Relaxed structures from a DFT study of interstitial H near the interface of pseudomorphic Si0.5Ge0.5 on Si(001)

They can include metastable forms and reference structures, such as a clean host or a free molecule. Learned potentials proposed many of the starting structures, and made any amorphous part.

A periodic cell (Ge60HSi180, net moment 1 μB), relaxed in r2SCAN:
241
Lattice="12.174 0 0 0 12.174 0 0 0 33.1968" pbc="T T T"
Ge 7.908 0.596 0.701
Si 11.588 1.818 0.685
Si 3.043 3.023 0.74
Si 6.673 4.266 0.682
Ge 10.344 5.472 0.678
Ge 1.833 6.671 0.725
Si 5.464 7.965 0.698
Ge 9.116 9.163 0.711
Ge 0.626 10.312 0.71
Si 4.266 11.572 0.735
Ge 0.023 0.022 2.119
Si 3.651 1.208 2.119
Ge 7.25 2.454 2.116
Ge 10.995 3.629 2.107
Si 2.413 4.818 2.119
Ge 6.073 6.11 2.061
Ge 9.784 7.318 2.137
Si 1.227 8.498 2.131
Si 4.891 9.763 2.104
Si 8.48 10.963 2.133
Si 1.861 0.617 3.519
Si 5.443 1.795 3.522
Ge 9.125 3.046 3.527
Si 0.624 4.261 3.526
Ge 4.228 5.479 3.505
Ge 7.897 6.733 3.532
Si 11.633 7.883 3.523
Ge 3.055 9.152 3.514
Si 6.68 10.366 3.516
Ge 10.316 11.56 3.513
Si 6.079 0.002 4.904
Ge 1.221 2.432 4.945
Ge 4.859 3.622 4.945
Si 0.02 6.069 4.891
Si 3.645 7.309 4.904
Si 7.284 8.567 4.9
Ge 10.991 9.705 4.909
Si 2.463 11.007 4.908
Ge 9.723 1.216 4.993
Ge 8.495 4.877 4.967
Si 7.848 0.622 6.329
Ge 10.391 5.484 6.349
Ge 1.84 6.667 6.312
Ge 5.47 7.91 6.291
Ge 9.12 9.095 6.322
Ge 0.642 10.424 6.334
Si 4.263 11.603 6.278
Si 11.573 1.822 6.375
Si 3.033 3.062 6.364
Si 6.683 4.225 6.352
Ge 3.654 1.222 7.742
Si 7.261 2.421 7.716
Si 10.988 3.633 7.725
Si 2.458 4.857 7.744
Ge 6.08 6.057 7.748
Ge 1.201 8.53 7.735
Ge 4.849 9.785 7.698
Ge 8.55 10.993 7.72
Si 0.005 0.045 7.782
Si 9.718 7.287 7.757
Si 5.481 1.871 9.139
Ge 9.126 3.024 9.077
Si 4.241 5.454 9.143
Si 7.917 6.699 9.118
Ge 6.699 10.373 9.142
Si 10.379 11.556 9.137
Si 1.817 0.628 9.158
Ge 0.625 4.248 9.155
Ge 11.525 7.913 9.178
Ge 3.03 9.164 9.175
Ge 9.735 1.19 10.545
Si 4.829 3.651 10.523
Ge 8.514 4.879 10.513
Si 2.398 11.008 10.535
Ge 6.109 0.068 10.562
Si 1.263 2.425 10.567
Si 0.033 6.087 10.557
Ge 3.659 7.276 10.571
Ge 7.307 8.501 10.555
Si 10.916 9.764 10.552
Si 3.053 3.057 11.949
Ge 6.66 4.231 11.939
Ge 10.37 5.502 11.941
Si 9.119 9.186 11.944
Ge 0.581 10.383 11.941
Ge 4.221 11.607 11.938
Si 7.932 0.624 11.996
Ge 11.602 1.813 11.962
Si 1.821 6.654 11.955
Si 5.487 7.893 11.961
Si 3.656 1.262 13.333
Si 2.441 4.864 13.346
Ge 1.214 8.497 13.334
Ge 4.879 9.733 13.335
Si 8.552 10.98 13.339
Si 12.152 -0.001 13.396
Si 7.323 2.432 13.356
Ge 10.96 3.662 13.399
Ge 6.059 6.086 13.4
Ge 9.692 7.354 13.358
Ge 1.84 0.643 14.731
Si 0.639 4.309 14.738
Si 10.331 11.574 14.748
Ge 5.481 1.837 14.763
Si 9.081 3.094 14.751
Si 4.216 5.462 14.783
Si 7.905 6.679 14.779
Ge 11.537 7.972 14.8
Ge 3.053 9.093 14.791
Ge 6.729 10.385 14.757
Ge 9.638 1.236 16.122
Si 6.069 0.004 16.182
Ge 1.27 2.522 16.159
Si 4.875 3.679 16.164
Si 8.514 4.881 16.155
Ge 0.01 6.089 16.181
Si 3.654 7.259 16.187
Ge 7.311 8.504 16.182
Si 10.938 9.811 16.19
Ge 2.425 10.968 16.2
H 11.986 0.417 16.545
Si 11.602 1.689 17.46
Si 6.699 4.272 17.528
Si 10.332 5.44 17.543
Si 7.859 0.597 17.57
Si 3.102 3.066 17.573
Si 1.852 6.689 17.576
Si 5.456 7.893 17.559
Si 9.155 9.133 17.562
Si 0.579 10.35 17.59
Si 4.28 11.565 17.568
Si 3.663 1.216 18.922
Si 7.289 2.442 18.909
Si 10.955 3.61 18.892
Si 2.453 4.867 18.935
Si 6.09 6.079 18.917
Si 9.753 7.286 18.907
Si 1.219 8.511 18.918
Si 4.868 9.728 18.918
Si 8.517 10.949 18.922
Si 0.005 12.147 18.993
Si 1.844 0.609 20.303
Si 5.479 1.829 20.288
Si 9.131 3.024 20.264
Si 0.607 4.235 20.259
Si 4.273 5.476 20.294
Si 7.921 6.69 20.269
Si 11.571 7.891 20.277
Si 3.041 9.129 20.28
Si 6.695 10.333 20.281
Si 10.329 11.555 20.307
Si 1.22 2.433 21.648
Si 8.53 4.859 21.627
Si 0.001 6.064 21.632
Si 3.657 7.305 21.643
Si 7.309 8.51 21.641
Si 10.954 9.717 21.643
Si 6.089 12.167 21.638
Si 9.729 1.213 21.652
Si 4.872 3.649 21.653
Si 2.443 10.948 21.651
Si 7.908 0.6 23.009
Si 11.564 1.82 23.002
Si 3.044 3.043 23.008
Si 6.706 4.254 23
Si 10.351 5.464 22.997
Si 1.828 6.684 22.995
Si 5.483 7.907 23.003
Si 9.131 9.115 23.006
Si 0.607 10.339 22.999
Si 4.268 11.559 23.006
Si 3.653 1.213 24.362
Si 7.306 2.428 24.366
Si 10.958 3.644 24.365
Si 2.437 4.867 24.366
Si 6.093 6.079 24.362
Si 9.742 7.29 24.364
Si 1.216 8.511 24.357
Si 4.876 9.732 24.364
Si 8.523 10.946 24.364
Si 12.172 12.166 24.361
Si 1.825 0.605 25.719
Si 5.478 1.822 25.723
Si 9.133 3.034 25.726
Si 0.609 4.259 25.724
Si 4.265 5.471 25.723
Si 7.917 6.685 25.726
Si 11.566 7.906 25.723
Si 3.044 9.123 25.716
Si 6.698 10.339 25.726
Si 10.347 11.558 25.725
Si 9.741 1.21 27.088
Si 1.219 2.433 27.082
Si 4.872 3.646 27.085
Si 8.523 4.859 27.088
Si 0.001 6.084 27.088
Si 3.652 7.299 27.078
Si 7.307 8.512 27.085
Si 10.956 9.733 27.085
Si 2.436 10.952 27.075
Si 6.088 12.168 27.081
Si 7.91 0.603 28.444
Si 11.571 1.823 28.444
Si 3.045 3.042 28.443
Si 6.697 4.25 28.448
Si 10.348 5.472 28.448
Si 1.829 6.695 28.445
Si 5.477 7.902 28.438
Si 9.128 9.126 28.447
Si 0.613 10.347 28.438
Si 4.26 11.56 28.438
Si 0.013 -0.001 29.804
Si 3.651 1.213 29.801
Si 7.3 2.423 29.812
Si 10.961 3.646 29.808
Si 2.441 4.87 29.805
Si 6.081 6.078 29.803
Si 9.732 7.298 29.806
Si 1.22 8.527 29.802
Si 4.869 9.731 29.791
Si 8.52 10.956 29.807
Si 1.838 0.603 31.175
Si 5.466 1.824 31.172
Si 9.132 3.034 31.163
Si 0.621 4.252 31.163
Si 4.261 5.477 31.176
Si 7.9 6.693 31.165
Si 11.563 7.916 31.152
Si 3.05 9.131 31.162
Si 6.685 10.346 31.158
Si 10.357 11.57 31.155
Si 9.767 1.218 32.525
Si 1.237 2.432 32.538
Si 4.847 3.645 32.544
Si 8.487 4.852 32.511
Si 0.007 6.089 32.494
Si 3.669 7.316 32.528
Si 7.279 8.521 32.519
Si 10.956 9.744 32.505
Si 2.473 10.955 32.535
Si 6.057 12.162 32.521

A periodic cell (Ge60HSi180, net moment 1 μB), relaxed in r2SCAN:
241
Lattice="12.174 0 0 0 12.174 0 0 0 33.1968" pbc="T T T"
Ge 7.908 0.597 0.702
Si 11.588 1.82 0.686
Si 3.043 3.024 0.741
Si 6.673 4.267 0.683
Ge 10.343 5.473 0.678
Ge 1.832 6.672 0.727
Si 5.464 7.966 0.699
Ge 9.115 9.164 0.712
Ge 0.626 10.313 0.711
Si 4.266 11.573 0.736
Ge 0.023 0.022 2.12
Si 3.651 1.209 2.12
Ge 7.249 2.454 2.117
Ge 10.994 3.63 2.108
Si 2.413 4.818 2.12
Ge 6.073 6.111 2.062
Ge 9.784 7.319 2.138
Si 1.227 8.499 2.132
Si 4.891 9.764 2.106
Si 8.479 10.963 2.134
Si 1.861 0.615 3.521
Si 5.443 1.793 3.524
Ge 9.126 3.043 3.527
Si 0.625 4.259 3.526
Ge 4.229 5.477 3.506
Ge 7.898 6.731 3.533
Si 11.634 7.881 3.525
Ge 3.055 9.15 3.516
Si 6.681 10.364 3.517
Ge 10.317 11.558 3.514
Si 6.079 -0.001 4.905
Ge 1.221 2.429 4.946
Ge 4.861 3.62 4.947
Si 0.023 6.066 4.893
Si 3.646 7.306 4.906
Si 7.285 8.565 4.9
Ge 10.991 9.702 4.91
Si 2.464 11.004 4.909
Ge 9.723 1.213 4.994
Ge 8.496 4.874 4.967
Si 7.849 0.616 6.329
Ge 10.393 5.477 6.348
Ge 1.843 6.66 6.315
Ge 5.473 7.905 6.29
Ge 9.121 9.091 6.324
Ge 0.643 10.418 6.336
Si 4.264 11.597 6.281
Si 11.574 1.816 6.375
Si 3.034 3.057 6.364
Si 6.685 4.22 6.354
Ge 3.654 1.217 7.742
Si 7.263 2.414 7.716
Si 10.99 3.626 7.725
Si 2.462 4.849 7.748
Ge 6.082 6.053 7.749
Ge 1.203 8.523 7.737
Ge 4.851 9.777 7.7
Ge 8.55 10.988 7.722
Si 0.007 0.038 7.784
Si 9.721 7.279 7.755
Si 5.482 1.866 9.139
Ge 9.13 3.012 9.077
Si 4.247 5.445 9.146
Si 7.923 6.69 9.117
Ge 6.7 10.367 9.144
Si 10.38 11.548 9.139
Si 1.819 0.62 9.159
Ge 0.628 4.236 9.156
Ge 11.527 7.901 9.178
Ge 3.035 9.152 9.177
Si 4.838 3.644 10.529
Ge 8.515 4.866 10.511
Si 10.916 9.752 10.549
Si 2.404 10.998 10.532
Ge 6.106 0.063 10.564
Ge 9.741 1.181 10.55
Si 1.264 2.414 10.571
Si 0.036 6.074 10.559
Ge 3.66 7.262 10.576
Ge 7.316 8.494 10.553
Si 3.057 3.053 11.947
Ge 6.671 4.219 11.95
Ge 10.372 5.482 11.936
Si 9.122 9.182 11.948
Ge 0.586 10.366 11.93
Ge 4.217 11.605 11.942
Si 7.929 0.622 11.994
Ge 11.607 1.796 11.974
Si 1.822 6.634 11.963
Si 5.496 7.881 11.955
Si 3.657 1.267 13.337
Ge 9.685 7.333 13.347
Ge 1.216 8.484 13.33
Ge 4.894 9.725 13.321
Si 8.551 10.983 13.337
Si 7.339 2.423 13.372
Ge 10.962 3.649 13.405
Si 2.435 4.844 13.36
Ge 6.059 6.077 13.401
Si 12.164 12.142 13.395
Ge 1.854 0.608 14.732
Si 10.343 11.541 14.745
Ge 5.487 1.831 14.766
Si 9.108 3.055 14.777
Si 0.642 4.257 14.759
Si 4.218 5.444 14.785
Si 7.907 6.661 14.781
Ge 11.54 7.919 14.784
Ge 3.079 9.054 14.769
Ge 6.733 10.379 14.757
Si 6.096 0.007 16.184
Ge 9.736 1.208 16.159
Ge 1.224 2.446 16.192
Si 4.868 3.667 16.17
Si 8.517 4.862 16.159
Ge 0.013 6.055 16.186
Si 3.656 7.24 16.187
Ge 7.304 8.491 16.179
Si 10.894 9.742 16.156
Ge 2.512 10.939 16.169
H 0.095 11.713 16.5
Si 6.692 4.271 17.531
Si 0.541 10.482 17.473
Si 7.895 0.608 17.559
Si 11.556 1.835 17.589
Si 3.077 3.062 17.565
Si 10.318 5.466 17.553
Si 1.841 6.71 17.572
Si 5.45 7.893 17.56
Si 9.131 9.133 17.572
Si 4.314 11.575 17.58
Si 3.662 1.228 18.923
Si 7.297 2.446 18.907
Si 10.939 3.664 18.926
Si 2.442 4.879 18.93
Si 6.089 6.083 18.918
Si 9.742 7.303 18.915
Si 1.208 8.554 18.895
Si 4.876 9.732 18.923
Si 8.515 10.962 18.923
Si 12.157 0.037 18.983
Si 1.838 0.624 20.298
Si 5.482 1.837 20.284
Si 9.117 3.048 20.283
Si 0.604 4.27 20.276
Si 4.266 5.484 20.288
Si 7.914 6.699 20.278
Si 11.569 7.924 20.267
Si 3.031 9.151 20.268
Si 6.698 10.341 20.287
Si 10.328 11.572 20.306
Si 6.087 0.003 21.639
Si 1.215 2.451 21.646
Si 4.87 3.659 21.65
Si 8.517 4.875 21.643
Si 0.005 6.098 21.635
Si 3.646 7.319 21.632
Si 7.307 8.52 21.647
Si 10.951 9.738 21.643
Si 2.436 10.965 21.648
Si 9.724 1.229 21.654
Si 7.904 0.612 23.011
Si 11.561 1.834 23.002
Si 3.041 3.055 23.006
Si 6.695 4.268 23.009
Si 10.349 5.486 22.996
Si 1.827 6.706 22.999
Si 5.473 7.92 22.999
Si 9.13 9.128 23.009
Si 0.604 10.354 23
Si 4.263 11.572 23.004
Si 12.169 0.006 24.362
Si 3.649 1.225 24.362
Si 7.301 2.44 24.369
Si 10.956 3.661 24.362
Si 2.434 4.88 24.365
Si 6.082 6.094 24.364
Si 9.739 7.304 24.367
Si 1.214 8.529 24.362
Si 4.87 9.745 24.363
Si 8.52 10.958 24.365
Si 1.823 0.616 25.72
Si 5.474 1.831 25.725
Si 9.131 3.047 25.724
Si 0.607 4.271 25.723
Si 4.259 5.483 25.726
Si 7.911 6.697 25.725
Si 11.565 7.918 25.726
Si 3.042 9.136 25.72
Si 6.694 10.348 25.725
Si 10.345 11.569 25.725
Si 6.084 0.002 27.082
Si 9.739 1.221 27.087
Si 1.217 2.444 27.082
Si 4.868 3.655 27.086
Si 8.519 4.869 27.087
Si 12.172 6.094 27.089
Si 3.648 7.309 27.081
Si 7.303 8.522 27.085
Si 10.954 9.744 27.087
Si 2.434 10.964 27.078
Si 7.908 0.611 28.443
Si 11.568 1.831 28.445
Si 3.043 3.049 28.445
Si 6.694 4.258 28.449
Si 10.345 5.48 28.447
Si 1.826 6.703 28.448
Si 5.474 7.91 28.439
Si 9.126 9.134 28.448
Si 0.611 10.356 28.44
Si 4.258 11.568 28.441
Si 0.011 0.006 29.805
Si 3.649 1.22 29.803
Si 7.298 2.43 29.812
Si 10.959 3.653 29.808
Si 2.439 4.877 29.806
Si 6.079 6.084 29.804
Si 9.73 7.305 29.806
Si 1.217 8.534 29.804
Si 4.867 9.737 29.793
Si 8.518 10.963 29.808
Si 1.836 0.608 31.177
Si 5.465 1.829 31.173
Si 9.13 3.038 31.164
Si 0.619 4.257 31.164
Si 4.26 5.481 31.178
Si 7.898 6.697 31.166
Si 11.56 7.92 31.154
Si 3.049 9.135 31.164
Si 6.684 10.35 31.159
Si 10.355 11.575 31.155
Si 9.766 1.222 32.526
Si 1.235 2.436 32.539
Si 4.846 3.648 32.545
Si 8.486 4.856 32.512
Si 0.006 6.093 32.495
Si 3.668 7.32 32.529
Si 7.278 8.525 32.52
Si 10.955 9.748 32.506
Si 2.471 10.959 32.536
Si 6.056 12.165 32.522

A periodic cell (Ge60HSi180, net moment 1 μB), relaxed in r2SCAN:
241
Lattice="12.174 0 0 0 12.174 0 0 0 33.1968" pbc="T T T"
Ge 7.909 0.595 0.702
Si 11.589 1.818 0.687
Si 3.044 3.022 0.742
Si 6.674 4.265 0.684
Ge 10.345 5.471 0.679
Ge 1.834 6.67 0.728
Si 5.465 7.964 0.7
Ge 9.116 9.162 0.712
Ge 0.627 10.311 0.711
Si 4.267 11.571 0.737
Ge 0.024 0.022 2.12
Si 3.652 1.209 2.12
Ge 7.251 2.453 2.116
Ge 10.995 3.629 2.109
Si 2.414 4.818 2.121
Ge 6.074 6.109 2.062
Ge 9.784 7.318 2.137
Si 1.227 8.498 2.132
Si 4.891 9.763 2.105
Si 8.48 10.962 2.134
Si 1.861 0.619 3.519
Si 5.444 1.797 3.522
Ge 9.125 3.046 3.526
Si 0.624 4.262 3.526
Ge 4.228 5.48 3.505
Ge 7.897 6.734 3.531
Si 11.632 7.885 3.522
Ge 3.054 9.153 3.514
Si 6.68 10.367 3.515
Ge 10.316 11.562 3.513
Si 6.079 0.005 4.901
Ge 1.221 2.433 4.945
Ge 4.86 3.625 4.944
Si 0.018 6.071 4.889
Si 3.644 7.311 4.902
Si 7.283 8.568 4.898
Ge 10.99 9.707 4.908
Si 2.464 11.009 4.906
Ge 9.722 1.217 4.992
Ge 8.494 4.878 4.966
Si 7.847 0.625 6.327
Ge 10.389 5.486 6.346
Ge 1.837 6.672 6.308
Ge 5.47 7.913 6.287
Ge 9.117 9.1 6.32
Ge 0.641 10.429 6.331
Si 4.264 11.608 6.274
Si 11.572 1.825 6.373
Si 3.033 3.065 6.362
Si 6.682 4.228 6.352
Ge 3.654 1.225 7.739
Si 7.259 2.423 7.713
Si 10.986 3.636 7.722
Si 2.455 4.863 7.738
Ge 6.078 6.062 7.746
Ge 1.2 8.536 7.73
Ge 4.852 9.79 7.691
Ge 8.546 10.997 7.72
Si 0.004 0.048 7.78
Si 9.715 7.29 7.751
Si 5.479 1.875 9.138
Ge 9.124 3.028 9.072
Ge 0.624 4.253 9.149
Si 4.236 5.46 9.136
Si 7.916 6.707 9.114
Ge 6.696 10.379 9.143
Si 10.377 11.56 9.134
Si 1.816 0.634 9.153
Ge 11.522 7.918 9.169
Ge 3.033 9.173 9.163
Ge 9.731 1.194 10.541
Si 4.82 3.656 10.515
Ge 8.509 4.885 10.504
Si 0.032 6.095 10.547
Si 10.913 9.766 10.544
Si 2.401 11.014 10.526
Ge 6.103 0.072 10.566
Si 1.261 2.431 10.561
Ge 3.662 7.289 10.559
Ge 7.311 8.51 10.557
Si 3.047 3.063 11.947
Ge 6.648 4.244 11.924
Ge 10.367 5.51 11.927
Si 1.824 6.67 11.937
Si 9.123 9.196 11.948
Ge 0.584 10.38 11.923
Ge 4.211 11.617 11.943
Si 7.929 0.632 11.996
Ge 11.598 1.823 11.954
Si 5.486 7.9 11.956
Si 3.642 1.271 13.345
Si 7.303 2.447 13.337
Si 2.443 4.886 13.323
Ge 1.218 8.503 13.327
Ge 4.883 9.741 13.329
Si 8.556 10.992 13.346
Ge 10.953 3.674 13.387
Ge 6.054 6.092 13.395
Ge 9.691 7.355 13.354
Si 12.154 12.169 13.368
Ge 1.818 0.621 14.73
Si 9.062 3.104 14.723
Si 0.643 4.328 14.706
Si 10.359 11.572 14.742
Ge 5.477 1.841 14.765
Si 4.213 5.462 14.778
Si 7.901 6.682 14.774
Ge 11.541 7.968 14.789
Ge 3.062 9.087 14.783
Ge 6.731 10.39 14.758
Ge 9.653 1.251 16.079
Ge 1.255 2.531 16.113
Si 6.085 0.013 16.185
Si 4.858 3.678 16.166
Si 8.505 4.883 16.15
Ge 0.01 6.089 16.178
Si 3.656 7.254 16.186
Ge 7.311 8.507 16.181
Si 10.937 9.802 16.181
Ge 2.445 10.962 16.195
Si 11.442 2.16 17.317
Si 6.686 4.278 17.525
Si 10.306 5.51 17.54
Si 7.886 0.617 17.562
Si 3.077 3.045 17.568
Si 1.861 6.663 17.573
Si 5.457 7.892 17.559
Si 9.146 9.162 17.561
Si 0.611 10.267 17.556
Si 4.296 11.56 17.57
H 11.869 0.905 18.216
Si 3.667 1.207 18.917
Si 7.29 2.451 18.903
Si 10.915 3.733 18.935
Si 2.455 4.847 18.934
Si 6.089 6.081 18.919
Si 9.738 7.332 18.913
Si 1.231 8.473 18.926
Si 4.874 9.722 18.922
Si 8.514 10.968 18.917
Si 0.116 11.822 19.196
Si 1.894 0.584 20.345
Si 5.483 1.824 20.285
Si 9.115 3.034 20.279
Si 0.613 4.248 20.277
Si 4.274 5.467 20.293
Si 7.917 6.695 20.275
Si 11.57 7.892 20.286
Si 3.047 9.123 20.286
Si 6.701 10.333 20.285
Si 10.306 11.513 20.35
Si 9.739 1.217 21.65
Si 1.213 2.425 21.646
Si 8.523 4.865 21.64
Si 0.003 6.069 21.647
Si 3.659 7.296 21.646
Si 6.095 12.164 21.642
Si 4.875 3.643 21.653
Si 7.31 8.509 21.65
Si 10.948 9.693 21.677
Si 2.468 10.928 21.685
Si 7.917 0.594 23.008
Si 11.568 1.813 23.01
Si 3.045 3.033 23.006
Si 6.702 4.25 23.009
Si 10.35 5.46 23.006
Si 1.831 6.685 23.005
Si 5.485 7.9 23.01
Si 9.125 9.093 23.035
Si 0.611 10.333 23.012
Si 4.292 11.545 23.032
Si 3.658 1.207 24.367
Si 7.311 2.422 24.368
Si 10.959 3.639 24.37
Si 2.438 4.859 24.367
Si 6.092 6.074 24.371
Si 9.739 7.273 24.386
Si 1.22 8.508 24.372
Si 4.891 9.719 24.383
Si 8.526 10.94 24.372
Si 0.002 12.159 24.371
Si 1.83 0.601 25.725
Si 5.482 1.817 25.726
Si 9.135 3.028 25.731
Si 0.612 4.254 25.728
Si 4.264 5.465 25.727
Si 7.915 6.671 25.741
Si 11.569 7.899 25.734
Si 3.05 9.119 25.727
Si 6.709 10.331 25.74
Si 10.35 11.553 25.732
Si 9.743 1.204 27.094
Si 1.222 2.429 27.086
Si 4.875 3.64 27.09
Si 8.523 4.848 27.099
Si 0.004 6.077 27.095
Si 3.654 7.292 27.085
Si 7.314 8.504 27.097
Si 10.959 9.728 27.092
Si 2.44 10.949 27.082
Si 6.09 12.163 27.087
Si 7.911 0.599 28.449
Si 11.573 1.819 28.448
Si 3.048 3.038 28.448
Si 5.479 7.897 28.445
Si 0.616 10.344 28.443
Si 4.262 11.558 28.445
Si 6.697 4.243 28.458
Si 10.35 5.466 28.453
Si 1.831 6.691 28.451
Si 9.134 9.12 28.457
Si 3.653 1.21 29.806
Si 7.301 2.417 29.819
Si 10.964 3.641 29.813
Si 2.444 4.866 29.809
Si 6.084 6.073 29.809
Si 9.736 7.292 29.812
Si 1.222 8.524 29.806
Si 4.871 9.727 29.796
Si 8.522 10.952 29.812
Si 0.015 12.169 29.808
Si 1.839 0.601 31.179
Si 5.466 1.82 31.177
Si 9.133 3.031 31.167
Si 0.623 4.249 31.167
Si 4.263 5.474 31.18
Si 7.902 6.69 31.169
Si 11.566 7.912 31.157
Si 3.052 9.128 31.166
Si 6.686 10.343 31.161
Si 10.358 11.568 31.158
Si 9.768 1.216 32.528
Si 1.238 2.43 32.541
Si 4.849 3.643 32.547
Si 8.489 4.85 32.514
Si 0.01 6.086 32.497
Si 3.67 7.314 32.531
Si 7.28 8.519 32.522
Si 10.957 9.742 32.507
Si 2.474 10.953 32.537
Si 6.057 12.159 32.524
